Relaxed crystal structures

KNaPd (P63/mmc), relaxed in r2SCAN:
{"group": "P6_3/mmc", "cell": {"a": 5.157, "c": 7.101}, "sites": [["K", "2a", 0, 0, 0], ["Pd", "2c", "1/3", "2/3", 0.25], ["Na", "2d", "1/3", "2/3", 0.75]]}

SrCaPd (F-43m), relaxed in r2SCAN:
{"group": "F-43m", "cell": {"a": 7.253}, "sites": [["Ca", "4a", 0, 0, 0], ["Pd", "4c", 0.25, 0.25, 0.25], ["Sr", "4b", 0.5, 0.5, 0.5]]}

SrCaPd (R3m), relaxed in r2SCAN:
{"group": "R3m", "cell": {"a": 4.36, "c": 19.303}, "sites": [["Pd", "3a", 0, 0, 0], ["Ca", "3a", 0, 0, 0.2616], ["Sr", "3a", 0, 0, 0.7548]]}

SrCaPd (Pnma), relaxed in r2SCAN:
{"group": "Pnma", "cell": {"a": 8.21, "b": 4.599, "c": 9.469}, "sites": [["Sr", "4c", 0.0237, 0.25, 0.6725], ["Ca", "4c", 0.1455, 0.25, 0.0637], ["Pd", "4c", 0.7752, 0.25, 0.1235]]}

TaPdGa (F-43m), relaxed in r2SCAN:
{"group": "F-43m", "cell": {"a": 5.981}, "sites": [["Ta", "4a", 0, 0, 0], ["Pd", "4c", 0.25, 0.25, 0.25], ["Ga", "4b", 0.5, 0.5, 0.5]]}
